Relaxed structures from a DFT study of Mo on Se's site beside a vacancy of Se across the layer in free-standing monolayer 2H-MoSe2

They can include metastable forms and reference structures, such as a clean host or a free molecule. Learned potentials proposed many of the starting structures, and made any amorphous part.

A slab (Mo37Se70, charge +2), relaxed in r2SCAN+rVV10:
107
Lattice="19.822 0 0 -9.911 17.1663 0 0 0 19" pbc="T T F"
Se 3.257 1.883 7.816
Se 6.597 1.908 7.831
Se 9.911 1.906 7.831
Se 13.224 1.908 7.831
Se 16.564 1.883 7.813
Se -1.61 4.738 7.815
Se 1.609 4.733 7.818
Se 4.946 4.762 7.826
Se 8.257 4.766 7.819
Se 11.563 4.766 7.818
Se 14.875 4.763 7.824
Se -3.301 7.619 7.831
Se 3.3 7.617 7.833
Se 6.605 7.629 7.82
Se 9.91 7.63 7.816
Se 13.216 7.63 7.819
Se -4.955 10.491 7.832
Se -1.652 10.484 7.842
Se 1.652 10.484 7.843
Se 4.956 10.49 7.834
Se 8.258 10.493 7.821
Se 11.563 10.493 7.82
Se 0.001 13.35 7.847
Se -6.615 13.36 7.833
Se -3.308 13.353 7.842
Se 3.309 13.353 7.843
Se 6.616 13.36 7.834
Se 9.911 13.363 7.827
Se -1.656 16.213 7.842
Se 1.656 16.213 7.842
Se -8.266 16.267 7.82
Se 8.269 16.268 7.821
Se 0.001 7.615 7.855
Se -4.966 16.217 7.854
Se 4.968 16.218 7.855
Mo 0.002 0.017 9.519
Mo 3.273 0.017 9.506
Mo 6.601 0.009 9.499
Mo 9.911 0.004 9.496
Mo 13.221 0.01 9.499
Mo 16.55 0.018 9.506
Mo -1.648 2.856 9.506
Mo 1.644 2.851 9.512
Mo 4.932 2.857 9.482
Mo 8.253 2.864 9.485
Mo 11.568 2.865 9.485
Mo 14.889 2.858 9.48
Mo -3.29 5.702 9.481
Mo 0 5.683 9.506
Mo 3.288 5.7 9.484
Mo 6.605 5.72 9.479
Mo 9.911 5.723 9.476
Mo 13.216 5.72 9.477
Mo -1.658 8.57 9.499
Mo 1.658 8.57 9.5
Mo 4.956 8.575 9.487
Mo 8.26 8.582 9.478
Mo 11.561 8.582 9.477
Mo 14.865 8.575 9.486
Mo -3.308 11.441 9.497
Mo 0 11.437 9.502
Mo 3.308 11.441 9.498
Mo 6.614 11.447 9.488
Mo 9.911 11.447 9.48
Mo 13.208 11.447 9.487
Mo -8.269 14.328 9.484
Mo -4.967 14.305 9.5
Mo -1.657 14.307 9.502
Mo 1.657 14.307 9.502
Mo 4.969 14.305 9.501
Mo 8.27 14.329 9.485
Mo -0.007 1.919 11.006
Se 6.598 1.921 11.149
Se 9.911 1.917 11.146
Se 13.225 1.922 11.148
Se 4.957 4.767 11.136
Se 8.26 4.774 11.139
Se 11.562 4.774 11.138
Se 14.864 4.768 11.134
Se -3.312 7.612 11.149
Se 6.613 7.626 11.14
Se 9.911 7.629 11.137
Se 13.208 7.626 11.139
Se -4.965 10.484 11.147
Se 4.965 10.485 11.148
Se 8.264 10.486 11.141
Se 11.558 10.486 11.14
Se -6.624 13.353 11.15
Se 9.911 13.35 11.138
Se 3.267 1.914 11.183
Se 16.554 1.916 11.182
Se -1.641 4.73 11.183
Se 1.638 4.728 11.185
Se 0 7.619 11.152
Se 3.311 7.611 11.15
Se -1.657 10.483 11.158
Se 1.657 10.483 11.158
Se -3.311 13.349 11.158
Se 3.311 13.349 11.158
Se 0 13.35 11.158
Se 6.625 13.354 11.151
Se -8.283 16.242 11.186
Se -4.961 16.215 11.152
Se -1.654 16.219 11.157
Se 1.654 16.219 11.157
Se 4.962 16.217 11.152
Se 8.285 16.244 11.187

A slab (Mo37Se70, charge +2, net moment 2 μB), relaxed in r2SCAN+rVV10:
107
Lattice="19.822 0 0 -9.911 17.1663 0 0 0 19" pbc="T T F"
Se 3.34 1.848 7.766
Se 16.48 1.842 7.758
Se 6.627 1.895 7.829
Se 9.909 1.894 7.828
Se 13.195 1.897 7.825
Se 4.954 4.768 7.834
Se 8.263 4.782 7.826
Se 11.562 4.778 7.825
Se 14.866 4.769 7.836
Se 6.611 7.649 7.848
Se 9.91 7.658 7.842
Se 13.215 7.653 7.849
Se -1.651 16.192 7.849
Se 1.651 16.187 7.847
Se -1.622 4.704 7.855
Se 1.626 4.702 7.858
Se -3.299 7.599 7.871
Se -0.001 7.58 7.898
Se 3.303 7.604 7.874
Se -4.966 10.496 7.874
Se -1.654 10.457 7.885
Se 1.656 10.455 7.882
Se 4.963 10.497 7.873
Se 8.265 10.534 7.865
Se 11.56 10.531 7.865
Se -3.308 13.334 7.874
Se -0.003 13.319 7.87
Se 3.308 13.336 7.873
Se -6.636 13.4 7.881
Se 6.639 13.396 7.881
Se 9.909 13.422 7.889
Se -4.96 16.198 7.869
Se 4.958 16.199 7.872
Se -8.316 16.356 7.916
Se 8.318 16.357 7.909
Mo 3.321 0.038 9.531
Mo 13.201 0.001 9.504
Mo 16.509 0.034 9.529
Mo 1.752 2.777 9.489
Mo 14.852 2.848 9.473
Mo 18.057 2.777 9.481
Mo 4.973 2.854 9.476
Mo 8.268 2.869 9.485
Mo 11.553 2.863 9.484
Mo 0.004 5.654 9.549
Mo 3.306 5.679 9.516
Mo 6.61 5.725 9.493
Mo 9.915 5.734 9.488
Mo 13.207 5.73 9.492
Mo 16.521 5.676 9.515
Mo -1.655 8.541 9.543
Mo 1.651 8.542 9.543
Mo 4.963 8.575 9.523
Mo 8.264 8.609 9.51
Mo 11.558 8.604 9.51
Mo 14.869 8.574 9.524
Mo -3.31 11.427 9.535
Mo 0.005 11.414 9.538
Mo 3.305 11.431 9.534
Mo -6.615 11.476 9.532
Mo 6.615 11.471 9.531
Mo 9.914 11.486 9.531
Mo -4.956 14.305 9.534
Mo -1.65 14.294 9.523
Mo 1.646 14.289 9.523
Mo 4.96 14.301 9.532
Mo -8.274 14.381 9.547
Mo 8.272 14.389 9.547
Mo -3.296 17.161 9.506
Mo 0.003 17.156 9.499
Mo -0.007 0.201 9.648
Se 6.626 1.915 11.148
Se 9.91 1.909 11.148
Se 13.197 1.917 11.148
Mo -0.011 2.285 11.058
Se 14.84 4.75 11.147
Se 8.269 4.776 11.146
Se 11.557 4.771 11.147
Se 3.343 1.915 11.191
Se 16.48 1.911 11.192
Se -1.636 4.662 11.215
Se 1.643 4.666 11.215
Se 4.981 4.751 11.152
Se -3.315 7.582 11.186
Se -0.001 7.583 11.2
Se 3.319 7.589 11.184
Se 6.624 7.627 11.167
Se 9.91 7.637 11.16
Se 13.202 7.629 11.166
Se -4.97 10.486 11.187
Se -1.656 10.463 11.194
Se 1.659 10.461 11.197
Se 4.966 10.487 11.186
Se 8.266 10.512 11.183
Se 11.559 10.508 11.182
Se -3.299 13.342 11.189
Se -0.002 13.334 11.186
Se 3.301 13.345 11.188
Se -6.623 13.389 11.196
Se 6.625 13.384 11.195
Se 9.909 13.402 11.196
Se -4.936 16.216 11.18
Se -1.644 16.213 11.169
Se 1.646 16.209 11.169
Se 4.934 16.218 11.173
Se -8.272 16.325 11.237
Se 8.273 16.324 11.242

A slab (Mo37Se70), relaxed in r2SCAN+rVV10:
107
Lattice="19.822 0 0 -9.911 17.1663 0 0 0 19" pbc="T T F"
Se 3.385 1.834 7.755
Se 16.434 1.83 7.752
Se 6.642 1.888 7.847
Se 9.91 1.889 7.849
Se 13.178 1.887 7.847
Se 8.267 4.781 7.85
Se 11.555 4.78 7.85
Se -1.627 4.673 7.91
Se 1.63 4.676 7.909
Se 4.964 4.771 7.859
Se 14.859 4.769 7.859
Se -3.303 7.592 7.905
Se 0 7.556 7.935
Se 3.303 7.594 7.904
Se 6.612 7.657 7.875
Se 9.911 7.669 7.868
Se 13.211 7.656 7.876
Se -1.653 10.441 7.914
Se 1.652 10.442 7.914
Se -4.966 10.498 7.903
Se 4.965 10.499 7.902
Se 8.267 10.546 7.892
Se 11.555 10.546 7.893
Se -3.306 13.326 7.899
Se -0.001 13.306 7.897
Se 3.304 13.326 7.898
Se -6.637 13.411 7.908
Se 6.635 13.41 7.907
Se 9.911 13.45 7.917
Se -4.944 16.193 7.886
Se -1.645 16.177 7.87
Se 1.642 16.176 7.87
Se 4.941 16.192 7.886
Se 8.313 16.392 7.948
Se -8.318 16.394 7.95
Mo 3.36 0.049 9.55
Mo 16.459 0.046 9.549
Mo 1.812 2.721 9.509
Mo 18.006 2.713 9.507
Mo 4.994 2.847 9.49
Mo 14.827 2.846 9.49
Mo 8.275 2.862 9.505
Mo 11.546 2.861 9.505
Mo 3.318 5.667 9.542
Mo 6.622 5.73 9.514
Mo 9.911 5.741 9.509
Mo 13.201 5.729 9.514
Mo 16.506 5.664 9.542
Mo 4.96 8.576 9.549
Mo 8.264 8.616 9.533
Mo 11.558 8.615 9.533
Mo 14.862 8.575 9.549
Mo -1.648 14.281 9.546
Mo 1.645 14.28 9.546
Mo -3.28 17.154 9.524
Mo -0.001 17.15 9.521
Mo 3.278 17.153 9.524
Mo 0.003 5.645 9.596
Mo -1.653 8.528 9.574
Mo 1.653 8.529 9.574
Mo -3.304 11.422 9.56
Mo -0.001 11.403 9.564
Mo 3.302 11.422 9.56
Mo -6.617 11.482 9.555
Mo 6.616 11.482 9.555
Mo 9.911 11.507 9.554
Mo -4.949 14.306 9.555
Mo 4.946 14.305 9.555
Mo -8.269 14.41 9.569
Mo 8.266 14.409 9.568
Mo -0.005 0.256 9.668
Mo -0.004 2.412 11.031
Se 3.387 1.902 11.221
Se 6.639 1.908 11.165
Se 9.91 1.904 11.168
Se 13.182 1.907 11.165
Se 16.433 1.899 11.221
Se -1.654 4.632 11.23
Se 1.659 4.636 11.232
Se 4.999 4.746 11.168
Se 14.824 4.744 11.168
Se 8.273 4.772 11.164
Se 11.549 4.772 11.164
Se -3.323 7.575 11.209
Se 0 7.574 11.235
Se 3.324 7.578 11.209
Se 6.626 7.631 11.187
Se 9.911 7.645 11.18
Se 13.197 7.63 11.187
Se -4.971 10.49 11.207
Se -1.658 10.452 11.22
Se 1.657 10.453 11.22
Se 4.97 10.49 11.207
Se 8.268 10.524 11.202
Se 11.554 10.524 11.202
Se -3.299 13.337 11.21
Se -0.001 13.326 11.208
Se 3.297 13.337 11.21
Se -6.624 13.401 11.213
Se 6.622 13.4 11.213
Se 9.91 13.433 11.212
Se -4.919 16.214 11.202
Se -1.64 16.202 11.189
Se 1.637 16.201 11.189
Se 4.915 16.212 11.202
Se -8.272 16.365 11.248
Se 8.268 16.362 11.248

A slab (Mo37Se70, net moment 2 μB), relaxed in r2SCAN+rVV10:
107
Lattice="19.822 0 0 -9.911 17.1663 0 0 0 19" pbc="T T F"
Se 3.25 1.878 7.819
Se 6.592 1.902 7.83
Se 9.911 1.902 7.828
Se 13.23 1.902 7.83
Se 16.572 1.878 7.818
Se -1.6 4.733 7.82
Se 1.601 4.735 7.819
Se 4.934 4.755 7.829
Se 8.254 4.762 7.816
Se 11.568 4.762 7.816
Se 14.889 4.755 7.828
Se -3.292 7.617 7.831
Se 3.293 7.618 7.831
Se 6.599 7.628 7.816
Se 9.911 7.629 7.811
Se 13.223 7.627 7.816
Se -4.951 10.492 7.829
Se -1.65 10.487 7.84
Se 1.651 10.487 7.841
Se 4.952 10.493 7.829
Se 8.257 10.499 7.817
Se 11.565 10.498 7.817
Se -6.612 13.367 7.831
Se -3.305 13.353 7.84
Se 0 13.35 7.843
Se 3.306 13.353 7.84
Se 6.612 13.367 7.832
Se 9.911 13.377 7.83
Se -1.655 16.212 7.84
Se 1.655 16.212 7.84
Se -8.264 16.274 7.821
Se 8.265 16.275 7.823
Se 0 7.624 7.853
Se -4.96 16.214 7.852
Se 4.96 16.214 7.853
Mo 3.3 0 9.512
Mo 6.605 0.002 9.498
Mo 9.911 0 9.492
Mo 13.216 0.002 9.498
Mo 16.522 0.002 9.512
Mo 1.664 2.867 9.536
Mo 4.937 2.852 9.484
Mo 8.254 2.859 9.48
Mo 11.569 2.859 9.48
Mo 14.885 2.852 9.484
Mo 18.158 2.865 9.536
Mo -3.287 5.708 9.485
Mo 0 5.717 9.512
Mo 3.287 5.709 9.485
Mo 6.602 5.719 9.473
Mo 9.911 5.72 9.468
Mo 13.22 5.718 9.472
Mo -4.951 8.578 9.481
Mo -1.654 8.579 9.499
Mo 1.654 8.579 9.499
Mo 4.952 8.578 9.481
Mo 8.258 8.584 9.469
Mo 11.564 8.583 9.469
Mo -6.609 11.449 9.481
Mo -3.304 11.443 9.493
Mo 0 11.441 9.499
Mo 3.305 11.443 9.493
Mo 6.61 11.45 9.481
Mo 9.911 11.45 9.473
Mo -8.262 14.326 9.486
Mo -4.959 14.305 9.499
Mo -1.653 14.305 9.498
Mo 1.653 14.305 9.498
Mo 4.959 14.305 9.499
Mo 8.262 14.326 9.486
Mo 9.913 17.157 9.541
Mo 0.001 1.914 11.006
Se 6.6 1.917 11.145
Se 9.911 1.915 11.139
Se 13.222 1.917 11.145
Se 4.954 4.766 11.132
Se 8.259 4.772 11.129
Se 11.564 4.772 11.129
Se 14.868 4.766 11.131
Se -3.309 7.616 11.146
Se 3.309 7.617 11.146
Se 6.611 7.626 11.129
Se 9.911 7.629 11.123
Se 13.212 7.626 11.129
Se -4.962 10.486 11.14
Se 4.963 10.486 11.14
Se 8.263 10.489 11.13
Se 11.559 10.489 11.129
Se -6.62 13.353 11.146
Se 6.62 13.353 11.146
Se 9.911 13.354 11.133
Se 3.28 1.903 11.186
Se 16.542 1.904 11.186
Se -1.637 4.747 11.188
Se 1.637 4.748 11.188
Se 0 7.636 11.16
Se -1.656 10.489 11.154
Se 1.656 10.489 11.154
Se -3.306 13.347 11.154
Se 3.306 13.348 11.154
Se 0 13.351 11.155
Se -8.268 16.235 11.188
Se -4.949 16.208 11.159
Se -1.65 16.216 11.153
Se 1.65 16.216 11.153
Se 4.949 16.209 11.159
Se 8.269 16.237 11.189

A slab (Mo37Se70, net moment 4 μB), relaxed in r2SCAN+rVV10:
107
Lattice="19.822 0 0 -9.911 17.1663 0 0 0 19" pbc="T T F"
Se 3.211 1.9 7.598
Se 6.58 1.908 7.614
Se 9.908 1.908 7.619
Se 13.235 1.912 7.613
Se 16.584 1.899 7.578
Se 1.586 4.637 7.61
Se -1.611 4.703 7.583
Se 4.932 4.753 7.614
Se 8.248 4.765 7.617
Se 11.56 4.767 7.614
Se 14.872 4.764 7.602
Se -3.298 7.603 7.616
Se 0.002 7.593 7.618
Se 3.288 7.582 7.624
Se 6.597 7.625 7.62
Se 9.905 7.633 7.618
Se 13.214 7.631 7.615
Se -4.96 10.491 7.621
Se -1.65 10.475 7.622
Se 1.656 10.473 7.625
Se 4.96 10.487 7.627
Se 8.258 10.503 7.621
Se 11.559 10.504 7.618
Se -3.308 13.35 7.62
Se 0.005 13.345 7.623
Se -6.626 13.378 7.617
Se 3.318 13.352 7.624
Se 6.639 13.39 7.624
Se 9.911 13.383 7.616
Se -4.968 16.218 7.613
Se -1.654 16.213 7.619
Se 1.662 16.214 7.619
Se 4.983 16.224 7.616
Se -8.311 16.309 7.605
Se 8.341 16.34 7.612
Mo -1.538 2.779 9.211
Mo 3.275 0.018 9.265
Mo 6.594 0.003 9.27
Mo 9.914 0 9.273
Mo 13.235 0.007 9.27
Mo 16.561 0.037 9.261
Mo 0.057 0.258 9.257
Mo 1.486 2.684 9.251
Mo 4.91 2.852 9.265
Mo 8.243 2.857 9.272
Mo 11.572 2.86 9.271
Mo 14.903 2.868 9.257
Mo -0.008 5.659 9.262
Mo 3.269 5.656 9.269
Mo 6.591 5.712 9.273
Mo 9.905 5.721 9.272
Mo 13.218 5.719 9.268
Mo 16.529 5.679 9.259
Mo -4.951 8.573 9.272
Mo -1.649 8.556 9.272
Mo 1.647 8.553 9.276
Mo 4.943 8.565 9.278
Mo 8.253 8.587 9.276
Mo 11.56 8.589 9.273
Mo -3.305 11.438 9.275
Mo 0.002 11.432 9.277
Mo 3.308 11.439 9.279
Mo -6.615 11.462 9.274
Mo 6.617 11.465 9.278
Mo 9.91 11.466 9.275
Mo -4.966 14.314 9.272
Mo -1.653 14.303 9.274
Mo 1.66 14.305 9.276
Mo 4.976 14.322 9.275
Mo -8.279 14.356 9.268
Mo 8.296 14.372 9.269
Se 3.187 1.902 10.921
Se 6.574 1.908 10.925
Se 9.91 1.909 10.925
Se 13.247 1.916 10.92
Se 16.641 1.928 10.911
Se -1.607 4.636 10.912
Se 1.575 4.597 10.917
Se 4.93 4.747 10.926
Se 8.249 4.764 10.928
Se 11.564 4.767 10.925
Se 14.876 4.759 10.919
Se -3.296 7.591 10.921
Se -0.002 7.581 10.921
Se 3.286 7.576 10.926
Se 6.599 7.622 10.931
Se 9.907 7.631 10.929
Se 13.215 7.627 10.926
Se -4.96 10.489 10.927
Se -1.652 10.472 10.928
Se 1.655 10.471 10.93
Se 4.961 10.487 10.929
Se 8.26 10.503 10.931
Se 11.56 10.503 10.929
Se 0.003 13.347 10.929
Se -6.629 13.383 10.926
Se -3.31 13.351 10.927
Se 3.319 13.355 10.93
Se 6.642 13.395 10.926
Se 9.913 13.388 10.927
Se -4.974 16.223 10.924
Se -1.656 16.215 10.926
Se 1.665 16.219 10.927
Se 4.99 16.234 10.92
Se -8.32 16.331 10.921
Se 8.361 16.369 10.915
Mo -0.157 2.058 11.422

A slab (Mo37Se70, charge +1, net moment 1 μB), relaxed in r2SCAN+rVV10:
107
Lattice="19.822 0 0 -9.911 17.1663 0 0 0 19" pbc="T T F"
Se -1.616 4.834 7.766
Se 14.864 4.77 7.84
Se 9.887 7.616 7.85
Se 13.204 7.629 7.835
Se -3.303 7.653 7.834
Se -4.945 10.496 7.837
Se 11.557 10.482 7.835
Se -6.586 13.34 7.834
Se 9.911 13.349 7.84
Se -8.183 16.21 7.765
Se 3.16 1.886 7.909
Se 6.558 1.909 7.885
Se 9.901 1.911 7.878
Se 13.236 1.921 7.875
Se 16.585 1.916 7.853
Se 1.562 4.652 7.911
Se 4.899 4.736 7.891
Se 8.225 4.755 7.87
Se 11.545 4.761 7.854
Se 0.013 7.636 7.873
Se 3.281 7.585 7.885
Se 6.579 7.606 7.87
Se -1.633 10.504 7.856
Se 1.669 10.494 7.877
Se 4.955 10.479 7.878
Se 8.244 10.478 7.854
Se -3.282 13.36 7.855
Se 0.026 13.366 7.876
Se 3.333 13.366 7.886
Se 6.631 13.364 7.875
Se -4.942 16.22 7.873
Se -1.639 16.225 7.877
Se 1.679 16.23 7.886
Se 4.996 16.235 7.9
Se 8.301 16.267 7.854
Mo 6.608 0.001 9.535
Mo 9.924 0.009 9.537
Mo 13.248 0.023 9.543
Mo 16.578 0.035 9.545
Mo 4.884 2.835 9.546
Mo 8.233 2.857 9.534
Mo 11.568 2.868 9.526
Mo 14.905 2.882 9.515
Mo -1.636 2.992 9.482
Mo -3.304 5.74 9.478
Mo -0.033 5.718 9.529
Mo 3.246 5.672 9.547
Mo 6.573 5.702 9.533
Mo 9.892 5.715 9.515
Mo 13.207 5.726 9.498
Mo -1.655 8.593 9.51
Mo 1.653 8.582 9.536
Mo 4.939 8.561 9.534
Mo 8.244 8.57 9.515
Mo 11.552 8.576 9.495
Mo 14.861 8.588 9.492
Mo -3.296 11.448 9.506
Mo 3.318 11.45 9.537
Mo 6.616 11.445 9.526
Mo 9.911 11.435 9.498
Mo 13.216 11.436 9.492
Mo 0.013 11.451 9.527
Mo -8.243 14.295 9.478
Mo -4.947 14.297 9.509
Mo -1.638 14.312 9.527
Mo 1.677 14.319 9.539
Mo 4.993 14.322 9.543
Mo 8.298 14.329 9.515
Mo -9.786 17.115 9.481
Mo -6.626 17.139 9.528
Mo 1.487 2.762 9.642
Mo -0.311 1.727 11.043
Se 3.206 1.866 11.235
Se 6.573 1.904 11.194
Se 9.908 1.919 11.186
Se 13.246 1.94 11.184
Se 16.615 1.949 11.21
Se 1.567 4.701 11.235
Se 4.914 4.744 11.195
Se -1.673 4.797 11.187
Se 8.241 4.765 11.184
Se 11.558 4.78 11.17
Se 14.868 4.798 11.15
Se -3.317 7.638 11.152
Se -0.013 7.644 11.179
Se 3.284 7.599 11.195
Se 6.596 7.615 11.184
Se 9.904 7.625 11.165
Se 13.208 7.635 11.152
Se -4.957 10.489 11.154
Se -1.653 10.497 11.173
Se 1.66 10.496 11.191
Se 4.965 10.481 11.187
Se 8.268 10.48 11.17
Se 11.564 10.482 11.152
Se -6.606 13.335 11.152
Se -3.298 13.347 11.172
Se 9.938 13.338 11.151
Se 0.014 13.359 11.187
Se 3.331 13.362 11.195
Se 6.652 13.362 11.184
Se -8.243 16.18 11.187
Se -4.949 16.193 11.178
Se -1.642 16.216 11.19
Se 1.675 16.23 11.195
Se 4.997 16.236 11.195
Se 8.345 16.278 11.21

A slab (Mo37Se70, charge +2), relaxed in HSE06:
107
Lattice="19.6876 0 0 -9.8438 17.05 0 0 0 19" pbc="T T F"
Se 3.227 1.873 7.826
Se 6.548 1.897 7.838
Se 9.844 1.894 7.836
Se 13.14 1.897 7.836
Se 16.46 1.873 7.824
Se -1.596 4.7 7.825
Se 1.597 4.697 7.828
Se 4.91 4.729 7.834
Se 8.201 4.734 7.824
Se 11.487 4.734 7.824
Se 14.778 4.729 7.832
Se -3.276 7.564 7.837
Se 3.277 7.562 7.839
Se 6.56 7.577 7.825
Se 9.844 7.578 7.821
Se 13.128 7.577 7.824
Se -4.922 10.419 7.837
Se -1.64 10.413 7.845
Se 1.642 10.413 7.846
Se 4.923 10.419 7.838
Se 8.203 10.423 7.825
Se 11.485 10.423 7.825
Se -6.572 13.273 7.838
Se -3.286 13.263 7.845
Se 0.001 13.26 7.849
Se 3.287 13.263 7.845
Se 6.574 13.273 7.839
Se 9.844 13.275 7.834
Se -1.645 16.105 7.845
Se 1.646 16.105 7.844
Se -8.214 16.161 7.828
Se 8.216 16.161 7.828
Se 0.001 7.562 7.859
Se -4.935 16.11 7.859
Se 4.936 16.109 7.859
Mo 0.002 0.038 9.523
Mo 3.25 0.018 9.506
Mo 6.555 0.009 9.496
Mo 9.844 0.004 9.492
Mo 13.133 0.01 9.496
Mo 16.439 0.018 9.505
Mo -1.613 2.825 9.515
Mo 1.611 2.822 9.52
Mo 4.895 2.839 9.484
Mo 8.196 2.845 9.483
Mo 11.492 2.846 9.483
Mo 14.793 2.839 9.482
Mo 0 5.645 9.505
Mo -3.265 5.66 9.483
Mo 3.265 5.659 9.485
Mo 6.56 5.681 9.478
Mo 9.844 5.684 9.474
Mo 13.128 5.681 9.476
Mo -1.645 8.513 9.496
Mo 1.646 8.512 9.497
Mo 4.922 8.516 9.485
Mo 8.204 8.524 9.475
Mo 11.484 8.525 9.474
Mo 14.766 8.516 9.483
Mo -3.285 11.364 9.493
Mo 0.001 11.36 9.497
Mo 3.285 11.364 9.493
Mo 6.57 11.371 9.485
Mo 9.844 11.37 9.478
Mo 13.118 11.371 9.484
Mo -8.215 14.234 9.485
Mo -4.934 14.21 9.497
Mo -1.645 14.211 9.497
Mo 1.646 14.211 9.497
Mo 4.935 14.21 9.497
Mo 8.216 14.234 9.485
Mo -0.005 1.901 11.038
Se 6.553 1.907 11.14
Se 9.844 1.904 11.135
Se 13.136 1.907 11.139
Se 4.924 4.736 11.13
Se 8.205 4.741 11.13
Se 11.484 4.741 11.129
Se 14.764 4.736 11.128
Se -3.287 7.561 11.14
Se 0 7.571 11.143
Se 3.287 7.561 11.141
Se 6.568 7.575 11.131
Se 9.844 7.577 11.127
Se 13.12 7.575 11.13
Se -4.93 10.414 11.136
Se -1.645 10.414 11.146
Se 1.646 10.414 11.147
Se 4.931 10.414 11.136
Se 8.208 10.416 11.131
Se 11.48 10.416 11.131
Se -6.579 13.264 11.141
Se -3.287 13.259 11.146
Se 0.001 13.261 11.145
Se 3.288 13.259 11.147
Se 6.58 13.264 11.141
Se 9.844 13.26 11.13
Se -4.927 16.105 11.143
Se -1.642 16.109 11.146
Se 1.643 16.109 11.146
Se 4.928 16.106 11.142
Se 3.243 1.9 11.177
Se 16.445 1.901 11.176
Se -1.627 4.698 11.177
Se 1.626 4.697 11.179
Se -8.228 16.133 11.179
Se 8.229 16.135 11.179

A slab (Mo37Se70, charge +1, net moment 1 μB), relaxed in HSE06:
107
Lattice="19.6876 0 0 -9.8438 17.05 0 0 0 19" pbc="T T F"
Se 14.764 4.735 7.847
Se -1.603 4.798 7.774
Se -3.279 7.598 7.837
Se 13.115 7.576 7.838
Se -4.913 10.424 7.839
Se 11.478 10.411 7.838
Se -6.543 13.252 7.837
Se 9.842 13.26 7.847
Se -8.13 16.104 7.772
Se 3.136 1.876 7.915
Se 6.511 1.898 7.89
Se 9.833 1.899 7.883
Se 13.148 1.908 7.882
Se 16.468 1.9 7.861
Se 1.553 4.618 7.917
Se 4.866 4.704 7.896
Se 8.168 4.723 7.874
Se 11.467 4.728 7.859
Se 3.259 7.531 7.891
Se 0.014 7.584 7.876
Se 6.534 7.554 7.874
Se 9.82 7.564 7.853
Se -1.622 10.432 7.857
Se 1.658 10.422 7.88
Se 4.921 10.408 7.883
Se 8.188 10.408 7.859
Se -3.26 13.27 7.857
Se 0.025 13.275 7.878
Se 3.309 13.274 7.89
Se 6.587 13.275 7.883
Se -4.909 16.111 7.875
Se -1.629 16.116 7.88
Se 1.666 16.12 7.89
Se 4.957 16.123 7.903
Se 8.24 16.155 7.862
Mo 6.562 0.001 9.531
Mo 9.855 0.008 9.533
Mo 13.157 0.021 9.541
Mo 16.458 0.03 9.543
Mo 4.849 2.819 9.546
Mo 8.176 2.839 9.531
Mo 11.489 2.848 9.524
Mo 14.806 2.864 9.517
Mo -1.613 2.962 9.486
Mo 3.226 5.631 9.547
Mo -3.282 5.699 9.477
Mo -0.03 5.68 9.526
Mo 6.529 5.664 9.532
Mo 9.825 5.676 9.512
Mo 13.118 5.687 9.496
Mo -1.643 8.535 9.505
Mo 1.641 8.523 9.532
Mo 4.906 8.503 9.532
Mo 8.188 8.513 9.512
Mo 11.473 8.519 9.491
Mo 14.76 8.53 9.487
Mo -3.274 11.37 9.5
Mo 0.012 11.374 9.522
Mo 3.295 11.372 9.534
Mo 6.571 11.367 9.524
Mo 9.843 11.359 9.495
Mo 13.127 11.359 9.487
Mo -8.189 14.199 9.476
Mo -4.914 14.2 9.504
Mo -1.628 14.214 9.522
Mo 1.664 14.222 9.535
Mo 4.956 14.225 9.541
Mo 8.244 14.233 9.517
Mo -9.722 17.015 9.484
Mo -6.579 17.026 9.525
Mo 1.469 2.74 9.642
Mo -0.323 1.707 11.062
Se 14.767 4.768 11.143
Se -3.294 7.588 11.141
Se 13.119 7.584 11.141
Se -4.924 10.418 11.141
Se 11.487 10.411 11.14
Se -6.56 13.245 11.14
Se 9.873 13.247 11.143
Se 3.185 1.851 11.227
Se 6.528 1.891 11.184
Se 9.839 1.906 11.176
Se 13.153 1.927 11.176
Se 16.498 1.929 11.205
Se 1.555 4.672 11.228
Se 4.883 4.713 11.188
Se 8.186 4.733 11.175
Se 11.48 4.748 11.161
Se -1.661 4.767 11.176
Se 3.261 7.549 11.185
Se -0.014 7.593 11.168
Se 6.552 7.564 11.175
Se 9.838 7.574 11.155
Se -1.643 10.426 11.16
Se 1.647 10.425 11.179
Se 4.93 10.41 11.177
Se 8.212 10.41 11.161
Se -3.276 13.256 11.16
Se 0.012 13.268 11.175
Se 3.305 13.27 11.185
Se 6.606 13.27 11.176
Se -8.186 16.07 11.176
Se -4.915 16.082 11.167
Se -1.633 16.105 11.179
Se 1.66 16.119 11.185
Se 4.956 16.123 11.188
Se 8.281 16.169 11.205
